Relaxed point defects in Cs2AgRhF6 (Fm-3m)

Each is one defect in a periodic cell, named by the atoms that it adds and removes. Nearby atoms may have rearranged, and its site needn't be the most stable one. Unless it was free, the lattice is the bulk crystal's, which may come from another functional.

One interstitial H atom (Ag6Cs12F36HRh6, charge +1), loosely relaxed in r2SCAN:
61
Lattice="8.8434 -4.4217 4.4217 8.8434 4.4217 -4.4217 4.4217 8.8434 4.4217" pbc="T T T"
Rh 8.928 4.427 -4.271
F 8.792 4.442 -2.284
Cs 6.64 2.23 -2.203
Cs 10.945 6.94 -2.151
F 15.106 4.414 -0.32
Rh 13.107 4.411 -0.16
F 13.16 2.403 -0.139
F 13.128 6.419 -0.149
Ag 13.3 0.012 -0.005
F 8.842 1.921 0.023
F 4.406 2.435 0.011
F 6.427 4.448 -0.009
Ag 8.789 4.428 0.045
F 11.121 4.406 0.013
F 8.787 6.91 -0.046
Ag 13.246 8.837 -0.003
F 10.813 8.944 0.007
F 6.875 -0.065 0.074
F 13.349 11.266 0.129
F 2.216 0.014 0.508
H 2.922 0.007 1.396
F 13.311 4.417 1.784
F 8.79 8.881 1.94
F 8.877 -0.056 2.033
F 4.425 4.476 2.006
F 17.713 8.814 2.01
F 3.856 -0.009 2.138
Cs 15.436 6.595 2.133
Cs 11.079 -2.19 2.231
Cs 6.634 2.244 2.172
Cs 11.048 2.201 2.199
Cs 15.437 2.255 2.172
Cs 6.653 6.626 2.207
Cs 11.044 6.596 2.171
Cs 15.378 10.753 2.297
F 13.281 0.016 2.401
F 8.837 4.428 2.409
F 17.629 4.53 2.352
F 13.215 8.739 2.431
Ag 9.073 8.848 4.177
Ag 8.782 0.019 4.385
Rh 13.263 0.029 4.413
F 11.254 0.056 4.407
F 13.279 2.046 4.41
F 8.851 2.409 4.396
F 6.839 4.402 4.406
Rh 8.851 4.418 4.418
F 10.869 4.42 4.404
F 15.633 4.467 4.36
Rh 17.639 4.494 4.367
F 8.84 6.435 4.443
F 17.667 6.504 4.392
F 13.269 6.744 4.435
F 15.294 8.728 4.439
Rh 13.288 8.759 4.449
F 20.238 8.838 4.401
F 8.902 -2.41 4.534
Ag 13.269 4.401 4.45
Cs 11.085 2.261 6.63
Cs 11.097 6.554 6.63
F 13.465 4.413 6.993

One interstitial H atom (Ag6Cs12F36HRh6, charge -1), loosely relaxed in r2SCAN:
61
Lattice="8.8434 -4.4217 4.4217 8.8434 4.4217 -4.4217 4.4217 8.8434 4.4217" pbc="T T T"
F 9.006 4.433 -2.404
Cs 6.614 2.321 -2.314
Cs 11.115 6.638 -2.25
F 10.708 0.1 -0.097
F 8.892 6.8 -0.064
F 10.867 8.857 -0.053
Ag 4.586 0.019 -0.018
F 6.763 -0.043 0.049
Rh 8.743 0.023 -0.02
Ag 12.819 0.012 -0.009
H 16.402 0.025 -0.023
F 8.728 2.031 -0.021
F 4.467 2.495 0.004
F 13.228 2.484 0.02
Ag 8.852 4.418 -0.044
F 15.285 4.438 0.031
F 6.442 4.474 -0.011
F 11.268 4.47 0.011
Rh 13.276 4.468 0.028
F 13.301 6.49 0.03
Ag 13.277 8.888 0.008
F 13.432 11.245 -0.023
F 14.882 -0.045 0.059
F 8.896 8.844 1.93
F 17.656 8.828 1.938
F 8.812 0.01 1.988
F 4.478 4.49 2.049
F 13.255 4.452 2.044
Cs 15.507 2.136 2.121
Cs 15.522 11.125 2.138
Cs 11.112 -2.222 2.225
Cs 6.618 2.239 2.208
Cs 11.05 2.231 2.213
Cs 11.042 6.639 2.184
Cs 15.474 6.633 2.19
Cs 6.696 6.675 2.202
Cs 6.638 -2.306 2.307
F 17.687 4.407 2.346
F 8.878 4.397 2.354
F 13.15 8.879 2.394
F 4.471 0.024 2.459
F 13.202 0.062 2.47
F 9.007 -2.344 4.392
Ag 8.866 0.003 4.389
F 13.266 2.079 4.446
F 8.835 2.378 4.384
F 6.851 4.415 4.373
Rh 8.859 4.394 4.375
F 10.868 4.39 4.401
F 15.694 4.378 4.355
Rh 17.7 4.394 4.356
Ag 13.29 4.457 4.417
F 8.901 6.385 4.397
F 17.628 6.378 4.362
F 13.233 6.858 4.402
Rh 4.634 8.873 4.391
F 6.862 8.88 4.381
F 11.269 0.067 4.474
Rh 13.275 0.068 4.454
Cs 11.087 2.306 6.71
F 13.428 4.463 6.765

One interstitial H atom (Ag6Cs12F36HRh6, atomic moments summing to 1 μB), loosely relaxed in r2SCAN:
61
Lattice="8.8434 -4.4217 4.4217 8.8434 4.4217 -4.4217 4.4217 8.8434 4.4217" pbc="T T T"
Rh 8.86 4.418 -4.405
F 8.831 4.413 -2.357
Cs 10.924 6.858 -2.167
F 8.771 6.844 -0.065
F 8.855 1.967 0.022
F 4.401 2.41 -0.001
F 13.175 2.46 -0.037
F 6.4 4.412 -0.008
Ag 8.807 4.414 -0.024
F 15.205 4.429 -0.041
F 11.2 4.467 -0.036
Rh 13.201 4.452 -0.012
F 13.22 6.466 -0.02
Ag 13.216 8.849 -0.007
F 10.77 8.899 0.007
F 13.281 11.201 0.01
F 6.894 -0.027 0.095
F 2.687 0.006 0.781
H 3.389 0.018 1.573
F 8.691 8.831 1.894
F 17.651 8.843 1.945
F 8.894 -0.024 2.022
F 4.405 4.431 2.013
F 13.215 4.442 1.969
Cs 15.435 2.164 2.138
Cs 11.052 11.14 2.123
Cs 11.021 -2.234 2.243
Cs 6.63 2.238 2.188
Cs 11.042 2.208 2.213
Cs 6.574 6.628 2.19
Cs 11.03 6.615 2.165
Cs 15.449 6.624 2.158
F 17.623 4.478 2.326
Cs 15.361 10.843 2.252
F 4.356 0.03 2.362
F 13.221 -0.013 2.422
F 8.83 4.436 2.353
F 13.215 8.783 2.429
Ag 9.154 8.857 4.076
F 15.599 4.408 4.3
Rh 17.599 4.436 4.332
F 8.862 -2.369 4.439
Ag 8.795 0.014 4.381
F 11.227 0.022 4.417
Rh 13.234 -0.001 4.42
F 13.237 2.009 4.413
F 8.818 2.419 4.369
F 6.811 4.421 4.363
Rh 8.821 4.43 4.371
F 10.832 4.436 4.374
Ag 13.23 4.404 4.412
F 8.829 6.439 4.385
F 17.593 6.431 4.369
F 13.271 6.794 4.43
Rh 13.297 8.8 4.443
F 15.304 8.771 4.427
Ag 17.605 8.849 4.402
F 19.837 8.846 4.381
Cs 11.039 2.276 6.642
Cs 11.06 6.558 6.672
F 13.301 4.419 6.801
